Relaxed crystal structures

CaLaNi10 (P6/mmm), relaxed in r2SCAN:
{"group": "P6/mmm", "cell": {"a": 4.923, "c": 7.825}, "sites": [["Ca", "1a", 0, 0, 0], ["La", "1b", 0, 0, 0.5], ["Ni", "2d", "1/3", "2/3", 0.5], ["Ni", "6i", 0.5, 0, 0.247], ["Ni", "2c", "1/3", "2/3", 0]]}

CaLaNi4Pt6 (P6/mmm), relaxed in r2SCAN:
{"group": "P6/mmm", "cell": {"a": 5.344, "c": 8.062}, "sites": [["Ca", "1a", 0, 0, 0], ["La", "1b", 0, 0, 0.5], ["Ni", "2d", "1/3", "2/3", 0.5], ["Pt", "6i", 0.5, 0, 0.2489], ["Ni", "2c", "1/3", "2/3", 0]]}

LaThCo2Ni8 (P6/mmm), relaxed in PBEsol:
{"group": "P6/mmm", "cell": {"a": 4.867, "c": 7.914}, "sites": [["Th", "1a", 0, 0, 0], ["La", "1b", 0, 0, 0.5], ["Ni", "2d", "1/3", "2/3", 0.5], ["Ni", "6i", 0.5, 0, 0.248], ["Co", "2c", "1/3", "2/3", 0]]}

LaYCo2Ni6B2 (P6/mmm), relaxed in r2SCAN:
{"group": "P6/mmm", "cell": {"a": 5.009, "c": 6.97}, "sites": [["Y", "1a", 0, 0, 0], ["La", "1b", 0, 0, 0.5], ["Co", "2d", "1/3", "2/3", 0.5], ["Ni", "6i", 0.5, 0, 0.2022], ["B", "2c", "1/3", "2/3", 0]]}

CaLaNi6Cu4 (P6/mmm), relaxed in PBEsol:
{"group": "P6/mmm", "cell": {"a": 4.953, "c": 7.838}, "sites": [["Ca", "1a", 0, 0, 0], ["La", "1b", 0, 0, 0.5], ["Cu", "2d", "1/3", "2/3", 0.5], ["Ni", "6i", 0.5, 0, 0.2492], ["Cu", "2c", "1/3", "2/3", 0]]}

LaCoPt4 (P6/mmm), relaxed in PBEsol:
{"group": "P6/mmm", "cell": {"a": 5.337, "c": 8.444}, "sites": [["La", "1a", 0, 0, 0], ["La", "1b", 0, 0, 0.5], ["Pt", "2d", "1/3", "2/3", 0.5], ["Pt", "6i", 0.5, 0, 0.2345], ["Co", "2c", "1/3", "2/3", 0]]}

CaLaCo2Ni6B2 (Cmmm), relaxed in r2SCAN:
{"group": "Cmmm", "cell": {"a": 5.026, "b": 8.885, "c": 6.852}, "sites": [["Ca", "2a", 0, 0, 0], ["La", "2d", 0, 0, 0.5], ["Co", "4j", 0, 0.3201, 0.5], ["Ni", "4l", 0, 0.5, 0.2003], ["Ni", "8m", 0.25, 0.25, 0.1997], ["B", "4i", 0, 0.336, 0]]}

LaYCo2Ni6B2 (P6/mmm), relaxed in PBEsol:
{"group": "P6/mmm", "cell": {"a": 4.94, "c": 6.954}, "sites": [["Y", "1a", 0, 0, 0], ["La", "1b", 0, 0, 0.5], ["Co", "2d", "1/3", "2/3", 0.5], ["Ni", "6i", 0.5, 0, 0.206], ["B", "2c", "1/3", "2/3", 0]]}
